Relaxed point defects in GeZn2SiAs4 (I-42m)

Each is one defect in a periodic cell, named by the atoms that it adds and removes. Nearby atoms may have rearranged, and its site needn't be the most stable one. Unless it was free, the lattice is the bulk crystal's, which may come from another functional.

One As vacancy (As23Ge6Si6Zn12, charge -3), relaxed in r2SCAN+rVV10:
47
Lattice="2.7717 -8.3152 -5.6561 2.7717 8.3152 -5.6561 8.3152 -2.7717 5.6561" pbc="T T T"
Zn 5.541 -2.719 -8.498
Zn 7.826 0.477 -8.204
Zn 5.997 2.298 -8.213
As 6.879 -4.188 -7.085
As 4.213 -1.325 -7.059
As 9.549 -1.162 -7.145
As 4.379 4.029 -7.128
Si 5.718 0.16 -5.866
Ge 8.108 2.553 -5.933
Ge 8.295 -2.728 -5.668
Ge 2.825 2.753 -5.661
Si 5.554 -5.535 -5.626
Ge 2.803 -2.78 -5.644
Ge 13.848 -2.778 -5.644
Si 11.071 0.007 -5.622
Si 5.562 5.531 -5.619
As 9.749 -4.189 -4.28
As 6.846 -1.341 -4.277
As 4.227 1.309 -4.277
As 9.717 1.363 -4.287
As 6.93 4.178 -4.286
As 6.815 -6.915 -4.168
As 4.152 -4.291 -4.182
As 12.492 -1.317 -4.203
As 4.236 6.967 -4.21
Zn 8.332 -0.032 -2.87
Zn 5.526 2.802 -2.875
Zn 8.299 -5.514 -2.834
Zn 5.564 -2.813 -2.845
Zn 11.109 -2.779 -2.835
Zn 2.787 -0.007 -2.835
Zn 11.149 2.655 -2.826
Zn 8.208 5.619 -2.829
As 6.966 1.429 -1.467
As 9.668 4.124 -1.479
As 9.656 -6.959 -1.414
As 6.966 -4.116 -1.393
As 4.139 -1.436 -1.416
As 9.671 -1.426 -1.408
As 1.443 1.43 -1.427
Si 8.31 -2.789 -0.003
Ge 5.533 0.023 0.022
Si 8.325 2.77 -0.041
As 9.667 -4.142 1.426
As 6.971 -1.416 1.424
As 9.692 1.437 1.39
Zn 8.328 0.02 2.835

One As vacancy (As23Ge6Si6Zn12, charge +1), loosely relaxed in r2SCAN+rVV10:
47
Lattice="2.7717 -8.3152 -5.6561 2.7717 8.3152 -5.6561 8.3152 -2.7717 5.6561" pbc="T T T"
Zn 5.531 -2.783 -8.458
As 6.902 -4.185 -7.075
As 4.271 -1.268 -7.104
As 9.675 -1.296 -7.059
As 4.22 4.099 -7.029
Ge 8.092 2.559 -5.811
Si 5.558 -5.532 -5.669
Ge 2.817 -2.709 -5.682
Si 5.637 0.07 -5.659
Ge 8.305 -2.772 -5.628
Si 5.556 5.498 -5.631
As 4.284 -4.111 -4.26
As 12.407 -1.358 -4.264
As 9.714 1.404 -4.293
As 6.9 4.135 -4.256
As 4.141 6.856 -4.266
As 6.942 -6.819 -4.231
As 9.76 -4.177 -4.23
As 6.926 -1.308 -4.229
As 4.215 1.299 -4.244
Zn 5.674 -8.434 -3.058
Zn 2.657 -5.356 -3.072
Zn 8.344 -5.482 -2.776
Zn 11.082 -2.748 -2.796
Zn 2.761 -0.036 -2.773
Zn 8.386 0.023 -2.811
Zn 11.124 2.743 -2.787
Zn 5.534 2.777 -2.811
Zn 8.269 5.544 -2.813
Zn 5.593 -2.742 -2.745
As 9.704 -6.944 -1.427
As 6.906 -4.184 -1.38
As 9.618 -1.469 -1.384
As 4.117 -1.432 -1.387
As 1.432 1.443 -1.428
As 6.966 1.414 -1.427
As 9.654 4.113 -1.427
Si 8.308 -8.264 -0.006
Si 8.259 -2.817 0.035
Ge 11.061 -0.069 0.035
Ge 5.556 -0.003 0.014
Si 8.31 2.755 0.007
As 9.679 -4.133 1.417
As 9.674 1.413 1.428
As 6.946 -1.432 1.453
Zn 8.319 0.003 2.826
Ge 8.31 -2.762 5.623

One As vacancy (As23Ge6Si6Zn12, charge -1), loosely relaxed in r2SCAN+rVV10:
47
Lattice="2.7717 -8.3152 -5.6561 2.7717 8.3152 -5.6561 8.3152 -2.7717 5.6561" pbc="T T T"
Zn 8.276 0.001 -8.489
Zn 5.494 -2.797 -8.436
As 6.897 -4.22 -7.079
As 4.158 -1.394 -7.047
As 9.665 -1.311 -7.041
As 4.237 4.18 -7.027
Si 5.687 0.108 -5.963
Si 5.551 -5.549 -5.647
Ge 8.273 -2.77 -5.617
Si 11.056 0.013 -5.603
Ge 2.8 2.737 -5.622
Si 5.583 5.532 -5.593
As 6.851 -1.274 -4.303
As 4.284 1.288 -4.318
As 9.716 1.405 -4.28
As 6.952 4.155 -4.274
As 6.891 -6.852 -4.178
As 4.256 -4.179 -4.206
As 9.742 -4.201 -4.247
As 12.413 -1.394 -4.218
As 4.148 6.869 -4.208
Zn 2.708 -5.475 -2.915
Zn 2.843 0.01 -2.852
Zn 8.333 0.007 -2.87
Zn 5.537 2.776 -2.884
Zn 8.344 -5.498 -2.764
Zn 11.066 -2.814 -2.774
Zn 5.623 -2.71 -2.8
Zn 11.1 2.743 -2.831
Zn 8.255 5.559 -2.823
As 9.651 -7.009 -1.387
As 7.009 -4.068 -1.39
As 4.126 -1.422 -1.387
As 9.667 -1.396 -1.411
As 1.448 1.412 -1.427
As 6.947 1.422 -1.44
As 9.659 4.122 -1.426
Ge 5.411 -5.697 -0.301
Ge 11.065 -5.562 0.019
Si 8.335 -2.758 0.011
Ge 0.005 -0.004 -0.005
Ge 5.547 0.001 0.03
Si 8.31 2.752 -0.006
As 6.969 -1.424 1.449
As 9.67 1.405 1.42
As 9.68 -4.108 1.451
Zn 8.319 -0.004 2.851

One As vacancy (As23Ge6Si6Zn12, charge -2, atomic moments summing to 0.6 μB), relaxed in r2SCAN+rVV10:
47
Lattice="2.7717 -8.3152 -5.6561 2.7717 8.3152 -5.6561 8.3152 -2.7717 5.6561" pbc="T T T"
Ge 5.544 -0.006 -11.288
Zn 5.54 -2.763 -8.514
Zn 7.857 0.421 -8.12
Zn 5.942 2.339 -8.133
As 6.878 -4.223 -7.103
As 4.133 -1.426 -7.095
As 9.573 -1.186 -7.118
As 4.363 4.067 -7.102
Si 5.612 0.058 -5.966
Ge 8.281 -2.754 -5.686
Ge 2.807 2.759 -5.681
Si 5.553 -5.543 -5.618
Ge 2.763 -2.827 -5.607
Si 11.072 0 -5.601
Si 5.565 5.546 -5.602
As 9.735 -4.195 -4.291
As 6.835 -1.306 -4.342
As 4.253 1.3 -4.347
As 9.718 1.397 -4.286
As 6.96 4.183 -4.288
As 12.502 -1.322 -4.177
As 4.229 6.962 -4.178
As 6.799 -6.911 -4.135
As 4.176 -4.298 -4.145
Zn 5.568 -2.759 -2.856
Zn 11.092 -2.79 -2.851
Zn 8.307 -0.006 -2.89
Zn 5.54 2.78 -2.911
Zn 8.315 -5.523 -2.834
Zn 2.828 0.01 -2.841
Zn 11.151 2.69 -2.823
Zn 8.235 5.618 -2.821
As 6.932 1.416 -1.456
As 9.671 4.126 -1.459
As 9.645 -6.983 -1.402
As 7.026 -4.047 -1.435
As 4.14 -1.427 -1.4
As 9.67 -1.411 -1.444
As 1.449 1.426 -1.424
Ge 5.451 -5.642 -0.304
Si 8.34 -2.753 0
Ge 5.519 0.016 0.049
Si 8.31 2.762 -0.048
As 9.681 -4.114 1.438
As 6.981 -1.41 1.433
As 9.681 1.425 1.376
Zn 8.334 0.02 2.843

One Zn vacancy (As24Ge6Si6Zn11, charge -2), loosely relaxed in r2SCAN+rVV10:
47
Lattice="2.7717 -8.3152 -5.6561 2.7717 8.3152 -5.6561 8.3152 -2.7717 5.6561" pbc="T T T"
Zn 5.554 -2.744 -8.483
Zn 8.249 0.079 -8.412
As 6.724 1.503 -7.186
As 4.347 4.038 -7.202
As 6.883 -4.204 -7.073
As 4.186 -1.338 -7.083
As 9.73 -1.322 -7.082
Ge 8.315 -2.768 -5.665
Si 5.583 0.024 -5.707
Ge 8.273 2.723 -5.7
Ge 2.817 2.806 -5.706
Si 5.491 5.505 -5.705
Si 5.507 -5.512 -5.612
Ge 2.821 -2.812 -5.615
Ge 13.825 -2.723 -5.6
Si 11.118 -0.038 -5.598
As 4.193 1.336 -4.258
As 6.896 4.205 -4.257
As 6.893 -6.878 -4.224
As 9.773 -4.164 -4.237
As 6.864 -1.375 -4.241
As 9.734 1.346 -4.234
As 4.217 6.908 -4.248
As 4.033 -4.373 -4.138
As 12.607 -1.169 -4.12
Zn 5.469 -2.858 -2.902
Zn 11.168 -2.684 -2.883
Zn 8.339 -5.525 -2.819
Zn 2.768 -0.006 -2.834
Zn 8.309 -0.027 -2.832
Zn 11.141 2.703 -2.755
Zn 5.54 2.775 -2.847
Zn 8.308 5.539 -2.82
As 9.662 -6.963 -1.402
As 6.947 -4.119 -1.436
As 4.12 -1.449 -1.438
As 9.672 -1.437 -1.418
As 1.432 1.419 -1.421
As 6.955 1.415 -1.43
As 9.679 4.113 -1.413
Si 8.315 -2.793 -0.004
Ge 5.524 -0.011 0
Si 8.317 2.767 -0.001
As 9.658 -4.148 1.421
As 6.977 -1.424 1.421
As 9.683 1.425 1.41
Zn 8.323 0.011 2.845

One Zn vacancy (As24Ge6Si6Zn11, charge -1, atomic moments summing to 0.6 μB), loosely relaxed in r2SCAN+rVV10:
47
Lattice="2.7717 -8.3152 -5.6561 2.7717 8.3152 -5.6561 8.3152 -2.7717 5.6561" pbc="T T T"
Zn 5.552 -2.744 -8.482
As 6.879 -4.197 -7.074
As 4.176 -1.336 -7.093
As 9.704 -1.306 -7.082
As 6.703 1.539 -7.141
As 4.362 4.01 -7.147
Ge 8.306 -2.771 -5.662
Si 5.537 0.014 -5.684
Ge 2.795 2.765 -5.671
Ge 8.294 2.765 -5.674
Si 5.537 5.516 -5.676
Si 5.508 -5.512 -5.622
Ge 2.818 -2.815 -5.628
Ge 13.83 -2.718 -5.614
Si 11.122 -0.038 -5.609
As 4.2 6.907 -4.251
As 6.907 -6.857 -4.234
As 4.033 -4.37 -4.154
As 9.773 -4.163 -4.242
As 6.868 -1.361 -4.246
As 4.184 1.33 -4.225
As 9.72 1.321 -4.24
As 6.902 4.202 -4.224
As 12.603 -1.176 -4.129
Zn 5.47 -2.859 -2.927
Zn 11.163 -2.686 -2.901
Zn 5.475 -8.214 -2.817
Zn 8.347 -5.518 -2.816
Zn 2.76 -0.024 -2.819
Zn 8.302 -0.031 -2.818
Zn 11.155 2.683 -2.821
Zn 5.536 2.773 -2.833
As 9.664 -6.967 -1.409
As 6.946 -4.11 -1.444
As 4.134 -1.455 -1.438
As 9.673 -1.448 -1.422
As 1.432 1.42 -1.424
As 6.954 1.416 -1.426
As 9.706 4.095 -1.419
Si 8.31 -2.797 -0.004
Ge 5.525 -0.01 0
Si 8.318 2.763 -0.003
As 9.674 -4.147 1.411
As 6.979 -1.421 1.417
As 9.686 1.43 1.415
Zn 5.547 -2.761 2.836
Zn 8.325 0.008 2.838

One Si vacancy (As24Ge6Si5Zn12, charge -4), loosely relaxed in r2SCAN+rVV10:
47
Lattice="2.7717 -8.3152 -5.6561 2.7717 8.3152 -5.6561 8.3152 -2.7717 5.6561" pbc="T T T"
Ge 5.534 0.005 -11.267
Zn 5.465 -2.72 -8.372
Zn 8.27 0.089 -8.383
Zn 5.64 2.731 -8.39
As 6.91 -4.208 -7.068
As 9.71 -1.379 -7.061
As 4.193 4.198 -7.067
As 4.321 -1.246 -6.878
As 6.795 1.253 -6.9
Si 5.533 -5.534 -5.657
Si 11.058 -0.038 -5.625
Ge 2.801 2.746 -5.557
Ge 8.266 -2.763 -5.546
As 6.79 -1.272 -4.438
As 4.274 1.275 -4.424
As 6.903 4.192 -4.252
As 6.883 -6.907 -4.241
As 4.166 -4.2 -4.245
As 9.778 -4.209 -4.233
As 12.426 -1.352 -4.166
As 9.716 1.339 -4.235
As 4.2 6.897 -4.193
Zn 5.63 -2.728 -2.926
Zn 8.25 -0.134 -2.917
Zn 2.829 0.098 -2.919
Zn 5.433 2.726 -2.916
Zn 8.319 -5.544 -2.828
Zn 11.152 -2.882 -2.71
As 4.124 -1.421 -1.469
As 6.971 1.428 -1.506
As 9.627 -7.005 -1.394
As 6.97 -4.09 -1.436
As 9.683 -1.395 -1.425
As 1.42 1.403 -1.427
As 9.67 4.117 -1.421
Ge 5.511 -5.585 -0.104
Ge 11.135 -5.506 -0.101
Si 2.775 -2.758 0
Si 8.346 -2.766 -0.026
Ge 5.549 0.017 -0.05
Si 8.299 2.751 -0.017
As 9.682 -4.122 1.401
As 6.976 -1.413 1.393
As 9.669 1.467 1.42
Zn 8.331 -5.552 2.81
Zn 5.537 -2.759 2.826
Zn 8.318 0.021 2.831

One Si vacancy (As24Ge6Si5Zn12, charge -2), loosely relaxed in r2SCAN+rVV10:
47
Lattice="2.7717 -8.3152 -5.6561 2.7717 8.3152 -5.6561 8.3152 -2.7717 5.6561" pbc="T T T"
Ge 5.546 0.006 -11.295
Zn 5.42 -2.653 -8.434
Zn 8.212 0.135 -8.395
Zn 5.699 2.655 -8.389
As 6.861 -4.166 -7.116
As 9.705 -1.335 -7.064
As 4.234 4.183 -7.086
As 4.346 -1.216 -6.754
As 6.733 1.194 -6.729
Si 5.528 -5.536 -5.674
Ge 8.289 -2.763 -5.612
Si 11.076 -0.035 -5.605
Ge 2.804 2.754 -5.639
As 6.844 -1.32 -4.362
As 4.231 1.32 -4.35
As 6.874 -6.886 -4.249
As 4.166 -4.216 -4.25
As 9.777 -4.22 -4.245
As 12.46 -1.379 -4.175
As 9.734 1.346 -4.228
As 6.924 4.21 -4.244
As 4.195 6.915 -4.203
Zn 5.583 -2.753 -2.912
Zn 8.281 -0.085 -2.903
Zn 2.795 0.044 -2.909
Zn 5.481 2.775 -2.923
Zn 8.318 -5.548 -2.836
Zn 11.196 -2.93 -2.751
As 6.961 -4.101 -1.456
As 4.115 -1.425 -1.462
As 9.694 -1.443 -1.455
As 1.42 1.414 -1.45
As 6.963 1.436 -1.493
As 9.629 -7.012 -1.411
As 9.677 4.127 -1.432
Ge 5.52 -5.585 -0.075
Ge 11.101 -5.532 -0.076
Si 2.78 -2.763 0.008
Si 8.321 -2.776 -0.03
Ge 5.534 0.014 -0.04
Si 8.307 2.759 -0.043
As 9.664 -4.13 1.396
As 6.975 -1.405 1.383
As 9.675 1.457 1.407
Zn 8.336 -5.559 2.819
Zn 5.538 -2.732 2.825
Zn 8.319 0.021 2.809

One Si vacancy (As24Ge6Si5Zn12, charge -3, atomic moments summing to 0.6 μB), loosely relaxed in r2SCAN+rVV10:
47
Lattice="2.7717 -8.3152 -5.6561 2.7717 8.3152 -5.6561 8.3152 -2.7717 5.6561" pbc="T T T"
Ge 5.538 0.005 -11.278
Zn 5.434 -2.682 -8.413
Zn 8.245 0.103 -8.384
Zn 5.675 2.695 -8.389
As 6.877 -4.182 -7.096
As 9.71 -1.362 -7.064
As 4.217 4.191 -7.086
As 4.335 -1.222 -6.812
As 6.769 1.223 -6.827
Si 5.532 -5.537 -5.664
Ge 8.276 -2.761 -5.579
Si 11.069 -0.039 -5.617
Ge 2.808 2.75 -5.611
As 6.813 -1.294 -4.393
As 4.246 1.298 -4.368
As 4.166 -4.21 -4.251
As 6.918 4.202 -4.251
As 6.877 -6.899 -4.242
As 9.781 -4.213 -4.238
As 12.446 -1.362 -4.169
As 9.727 1.344 -4.238
As 4.2 6.905 -4.2
Zn 5.602 -2.743 -2.917
Zn 8.269 -0.102 -2.911
Zn 2.8 0.06 -2.907
Zn 5.467 2.759 -2.916
Zn 8.318 -5.545 -2.834
Zn 11.173 -2.899 -2.727
As 4.12 -1.423 -1.462
As 6.97 1.432 -1.495
As 9.627 -7.005 -1.403
As 6.964 -4.096 -1.447
As 9.684 -1.418 -1.439
As 1.417 1.409 -1.436
As 9.675 4.121 -1.426
Ge 5.514 -5.587 -0.095
Ge 11.119 -5.518 -0.09
Si 2.777 -2.763 0.002
Si 8.331 -2.773 -0.029
Ge 5.543 0.017 -0.042
Si 8.306 2.755 -0.028
As 9.67 -4.131 1.396
As 6.975 -1.411 1.389
As 9.672 1.451 1.413
Zn 8.33 -5.556 2.815
Zn 5.541 -2.748 2.828
Zn 8.315 0.019 2.823

One Si vacancy (As24Ge6Si5Zn12, charge -1, atomic moments summing to 0.6 μB), relaxed in r2SCAN+rVV10:
47
Lattice="2.7717 -8.3152 -5.6561 2.7717 8.3152 -5.6561 8.3152 -2.7717 5.6561" pbc="T T T"
Zn 5.424 -2.654 -8.446
Zn 8.225 0.132 -8.396
Zn 5.697 2.694 -8.397
As 6.859 -4.177 -7.143
As 9.719 -1.328 -7.063
As 4.224 4.179 -7.078
As 4.336 -1.225 -6.758
As 6.733 1.217 -6.754
Si 5.547 -5.537 -5.67
Ge 2.802 -2.779 -5.694
Ge 8.29 2.724 -5.722
Ge 8.293 -2.777 -5.645
Si 11.085 -0.02 -5.604
Ge 2.774 2.757 -5.65
Si 5.543 5.554 -5.643
Ge 2.771 8.304 -5.647
As 6.812 -1.296 -4.478
As 4.206 1.317 -4.379
As 6.882 -6.885 -4.236
As 4.225 -4.19 -4.227
As 9.771 -4.204 -4.243
As 12.487 -1.36 -4.189
As 9.721 1.337 -4.215
As 6.916 4.198 -4.248
As 4.198 6.921 -4.198
Zn 5.648 -2.706 -2.873
Zn 8.26 -0.104 -2.895
Zn 2.794 0.042 -2.897
Zn 5.478 2.757 -2.935
Zn 8.327 -5.541 -2.83
Zn 11.204 -2.889 -2.782
Zn 11.095 2.757 -2.81
As 9.685 -1.462 -1.457
As 4.115 -1.428 -1.459
As 6.934 1.41 -1.484
As 9.648 -6.999 -1.411
As 6.976 -4.113 -1.428
As 1.423 1.416 -1.437
As 9.647 4.124 -1.439
Si 8.331 -2.788 -0.009
Ge 5.525 -0.011 -0.018
Si 8.283 2.757 -0.047
As 9.665 -4.153 1.413
As 6.98 -1.418 1.399
As 9.656 1.46 1.403
Zn 5.526 -2.733 2.821
Zn 8.326 0.017 2.816

One Ge vacancy (As24Ge5Si6Zn12, charge -4), relaxed in r2SCAN+rVV10:
47
Lattice="2.7717 -8.3152 -5.6561 2.7717 8.3152 -5.6561 8.3152 -2.7717 5.6561" pbc="T T T"
Zn 5.649 -2.737 -8.59
Zn 8.245 -0.132 -8.587
Zn 5.435 2.72 -8.587
As 6.885 1.337 -7.154
As 6.895 -4.178 -7.076
As 4.207 -1.341 -7.149
As 9.759 -1.3 -7.101
As 4.214 4.179 -7.089
Si 5.516 -5.575 -5.738
Ge 8.356 -2.755 -5.694
Ge 2.782 -2.748 -5.663
Si 5.542 0.005 -5.703
Ge 8.296 2.755 -5.672
Si 11.108 -0.01 -5.577
Si 5.505 5.535 -5.569
As 12.518 -1.419 -4.464
As 4.097 6.957 -4.471
As 4.207 -4.196 -4.252
As 9.753 -4.206 -4.255
As 6.903 -1.33 -4.264
As 6.867 -6.894 -4.23
As 4.184 1.324 -4.243
As 9.739 1.385 -4.242
As 6.927 4.183 -4.228
Zn 11.15 -2.676 -2.943
Zn 8.325 -5.548 -2.844
Zn 5.539 -2.751 -2.838
Zn 8.325 0.015 -2.82
Zn 5.547 2.764 -2.826
Zn 2.719 0.085 -2.713
Zn 10.998 2.816 -2.716
Zn 8.373 5.431 -2.696
As 9.665 -6.962 -1.411
As 6.97 -4.113 -1.43
As 4.091 -1.461 -1.405
As 9.67 -1.455 -1.422
As 6.935 1.385 -1.397
As 1.328 1.334 -1.22
As 9.767 4.195 -1.194
Si 8.347 2.784 -0.073
Si 8.312 -2.777 0.043
Ge 5.514 -0.039 0.031
Ge 11.078 0.013 0
As 9.637 1.414 1.428
As 9.666 -4.116 1.472
As 6.965 -1.445 1.484
Zn 8.411 -0.051 2.928

One Ge vacancy (As24Ge5Si6Zn12, charge -3, atomic moments summing to 0.6 μB), loosely relaxed in r2SCAN+rVV10:
47
Lattice="2.7717 -8.3152 -5.6561 2.7717 8.3152 -5.6561 8.3152 -2.7717 5.6561" pbc="T T T"
Zn 5.621 -2.748 -8.584
Zn 8.251 -0.11 -8.588
Zn 5.46 2.743 -8.594
As 6.887 -4.183 -7.086
As 4.208 -1.344 -7.14
As 9.753 -1.33 -7.118
As 6.888 1.348 -7.143
As 4.182 4.191 -7.109
Si 5.51 -5.587 -5.736
Ge 2.785 -2.75 -5.66
Ge 8.341 -2.764 -5.694
Si 5.537 0.007 -5.694
Ge 8.304 2.753 -5.675
Si 11.111 -0.012 -5.629
Si 5.517 5.537 -5.605
As 12.49 -1.404 -4.418
As 4.116 6.933 -4.439
As 4.218 -4.191 -4.254
As 9.747 -4.203 -4.254
As 6.904 -1.331 -4.267
As 6.874 -6.892 -4.232
As 4.181 1.334 -4.24
As 9.752 1.372 -4.24
As 6.926 4.178 -4.237
Zn 11.132 -2.702 -2.92
Zn 8.324 -5.549 -2.847
Zn 5.545 -2.748 -2.839
Zn 8.321 0.013 -2.829
Zn 5.547 2.767 -2.828
Zn 2.709 0.098 -2.711
Zn 10.984 2.856 -2.745
Zn 8.389 5.411 -2.72
As 9.682 -6.959 -1.425
As 6.97 -4.12 -1.431
As 4.106 -1.444 -1.407
As 9.664 -1.447 -1.426
As 6.94 1.392 -1.405
As 1.285 1.295 -1.16
As 9.797 4.238 -1.132
Si 8.341 2.787 -0.065
Si 8.312 -2.781 0.032
Ge 5.529 -0.033 0.038
Ge 11.074 0.008 -0.001
As 9.634 1.405 1.423
As 9.672 -4.104 1.467
As 6.976 -1.454 1.479
Zn 8.426 -0.077 2.926

One interstitial As atom (As25Ge6Si6Zn12, charge +1), loosely relaxed in r2SCAN+rVV10:
49
Lattice="2.7717 -8.3152 -5.6561 2.7717 8.3152 -5.6561 8.3152 -2.7717 5.6561" pbc="T T T"
Zn 8.257 -0.211 -8.701
Zn 5.512 -2.838 -8.462
Zn 5.513 2.695 -8.511
As 6.526 0.894 -7.284
As 4.189 4.202 -7.209
As 6.873 -4.272 -7.102
As 4.061 -1.536 -7.057
As 9.67 -1.401 -7.06
As 8.691 1.471 -6.501
Si 5.493 -5.578 -5.659
Ge 8.282 -2.869 -5.661
Ge 2.843 2.845 -5.684
Si 5.37 -0.214 -5.633
Si 11.098 -0.151 -5.618
As 4.07 6.787 -4.371
As 12.441 -1.487 -4.251
As 6.883 -1.395 -4.261
As 4.188 1.331 -4.276
As 6.842 -6.9 -4.219
As 9.681 -4.273 -4.214
As 4.181 -4.249 -4.19
As 9.7 1.197 -4.245
As 6.694 4.384 -4.203
Zn 5.468 -2.707 -2.857
Zn 5.546 2.703 -2.856
Zn 11.066 -2.872 -2.823
Zn 8.267 -0.081 -2.773
Zn 2.737 0.072 -2.822
Zn 8.195 -5.531 -2.721
As 9.58 4.093 -1.47
As 9.554 -6.991 -1.356
As 7.175 -3.72 -1.447
As 4.107 -1.339 -1.443
As 9.806 -1.342 -1.436
As 6.966 1.41 -1.436
As 1.349 1.452 -1.447
Si 2.7 -2.71 -0.137
Ge 11.038 5.504 -0.077
Ge 5.531 0.04 0.009
Si 8.291 2.747 0.005
Ge 10.99 -5.629 0.071
Ge 5.688 -4.745 0.085
Si 8.474 -2.546 0.055
As 9.649 -4.081 1.449
As 6.961 -1.355 1.441
As 9.656 1.406 1.398
Zn 8.24 -5.512 2.76
Zn 5.527 -2.724 2.824
Zn 8.252 0.084 2.861

One interstitial As atom (As25Ge6Si6Zn12, charge +3), loosely relaxed in r2SCAN+rVV10:
49
Lattice="2.7717 -8.3152 -5.6561 2.7717 8.3152 -5.6561 8.3152 -2.7717 5.6561" pbc="T T T"
Zn 5.489 -2.809 -8.383
Zn 8.199 0.125 -8.302
As 4.213 -1.295 -7.075
As 4.144 4.14 -7.139
As 6.877 -4.217 -7.047
As 9.758 -1.339 -6.977
As 6.813 1.459 -6.996
Si 5.489 5.484 -5.759
Ge 2.8 -2.713 -5.654
Ge 2.776 2.746 -5.653
Ge 2.808 -8.248 -5.65
Si 5.49 -5.521 -5.644
Ge 8.26 -2.828 -5.602
Si 5.545 0.004 -5.612
As 6.913 -6.865 -4.259
As 9.761 1.33 -4.258
As 6.876 4.182 -4.256
As 4.186 -4.153 -4.237
As 9.749 -4.2 -4.227
As 12.418 -1.357 -4.24
As 6.916 -1.324 -4.212
As 4.227 1.378 -4.215
As 4.147 6.802 -4.238
Zn 2.759 -5.518 -2.888
Zn 8.318 -5.523 -2.796
Zn 11.074 -2.771 -2.81
Zn 5.546 -2.749 -2.838
Zn 2.769 0.042 -2.841
Zn 8.373 -0.014 -2.836
Zn 5.529 2.795 -2.778
Zn 8.504 5.479 -2.654
As 4.115 -1.395 -1.461
As 7.082 1.514 -1.515
As 9.715 -6.897 -1.435
As 6.962 -4.09 -1.449
As 9.673 -1.423 -1.418
As 1.437 1.438 -1.428
As 9.804 4.067 -1.35
Ge 5.63 0.12 -0.14
Si 8.435 -8.22 0.014
Ge 5.625 -5.52 -0.009
Si 8.337 -2.789 -0.027
Si 8.347 2.788 0.025
As 9.687 -4.087 1.411
As 7.026 -1.325 1.369
As 9.696 1.42 1.419
As 4.154 -1.407 1.71
Zn 8.361 -5.549 2.764
Zn 8.357 0.052 2.883

One interstitial As atom (As25Ge6Si6Zn12, charge -1), loosely relaxed in r2SCAN+rVV10:
49
Lattice="2.7717 -8.3152 -5.6561 2.7717 8.3152 -5.6561 8.3152 -2.7717 5.6561" pbc="T T T"
Zn 5.267 2.678 -8.554
Zn 5.492 -2.747 -8.401
As 6.17 0.652 -7.574
As 6.841 -4.241 -7.05
As 9.637 -1.395 -7.094
As 4.223 4.208 -7.1
As 3.98 -1.535 -6.983
Ge 13.778 -2.746 -5.684
Si 10.925 0.03 -5.742
Si 5.588 -5.664 -5.576
Ge 8.274 -2.822 -5.648
Si 5.355 -0.174 -5.613
Ge 2.826 2.835 -5.631
Ge 2.73 -2.971 -5.444
As 12.232 -1.36 -4.363
As 7.024 -7.004 -4.302
As 4.115 6.807 -4.343
As 9.688 -4.235 -4.211
As 6.871 -1.368 -4.232
As 4.191 1.355 -4.204
As 9.733 1.407 -4.227
As 6.833 4.288 -4.2
As 4.355 -4.503 -3.896
Zn 5.584 -8.537 -3.031
Zn 8.331 0.011 -2.863
Zn 5.596 -2.767 -2.755
Zn 11.071 -2.821 -2.79
Zn 2.745 0.057 -2.766
Zn 5.543 2.776 -2.805
Zn 8.221 -5.522 -2.747
As 5.377 -6.257 -1.916
As 7.021 1.442 -1.464
As 9.567 -6.946 -1.382
As 4.14 -1.401 -1.444
As 9.762 -1.318 -1.412
As 1.38 1.471 -1.389
As 9.625 4.118 -1.433
As 7.187 -3.846 -1.317
Si 2.781 -2.767 -0.059
Ge 5.652 -0.033 -0.07
Si 8.308 2.773 0.021
Ge 5.75 -5.204 0.135
Si 8.513 -2.624 0.098
As 7.014 -1.395 1.439
As 9.665 1.441 1.445
As 9.701 -4.099 1.484
Zn 5.541 -2.726 2.841
Zn 8.322 -5.516 2.858
Zn 8.257 0.078 2.882

One interstitial As atom (As25Ge6Si6Zn12, charge +2, atomic moments summing to 0.6 μB), loosely relaxed in r2SCAN+rVV10:
49
Lattice="2.7717 -8.3152 -5.6561 2.7717 8.3152 -5.6561 8.3152 -2.7717 5.6561" pbc="T T T"
Zn 5.5 -2.786 -8.409
Zn 8.196 0.109 -8.342
As 6.889 -4.188 -7.064
As 4.2 -1.309 -7.068
As 4.183 4.174 -7.113
As 9.739 -1.35 -6.981
As 6.821 1.433 -7.011
Ge 2.785 -8.24 -5.655
Si 5.5 -5.485 -5.657
Ge 2.787 2.764 -5.664
Ge 8.274 -2.818 -5.589
Ge 2.789 -2.721 -5.644
Si 5.542 -0.002 -5.615
As 6.888 -6.837 -4.269
As 6.909 4.155 -4.26
As 4.126 6.844 -4.252
As 9.75 -4.218 -4.219
As 4.185 -4.149 -4.232
As 12.424 -1.35 -4.235
As 6.9 -1.333 -4.201
As 9.782 1.307 -4.248
As 4.223 1.379 -4.222
Zn 2.762 -5.516 -2.872
Zn 8.31 -5.539 -2.792
Zn 5.545 -2.761 -2.813
Zn 11.081 -2.774 -2.819
Zn 8.368 -0.019 -2.834
Zn 2.766 0.052 -2.838
Zn 5.537 2.803 -2.79
Zn 8.466 5.477 -2.686
As 4.125 -1.378 -1.458
As 7.076 1.513 -1.51
As 9.704 -6.914 -1.421
As 6.966 -4.108 -1.431
As 9.684 -1.424 -1.421
As 1.432 1.456 -1.426
As 9.783 4.082 -1.375
Ge 5.628 0.123 -0.119
Si 8.422 -8.253 0.019
Ge 5.627 -5.563 0.009
Si 2.762 -2.79 -0.045
Si 8.353 -2.793 -0.023
Si 8.352 2.791 0.018
As 9.685 -4.093 1.424
As 7.026 -1.359 1.365
As 9.692 1.42 1.416
As 4.157 -1.391 1.67
Zn 8.361 -5.558 2.781
Zn 8.337 0.042 2.864
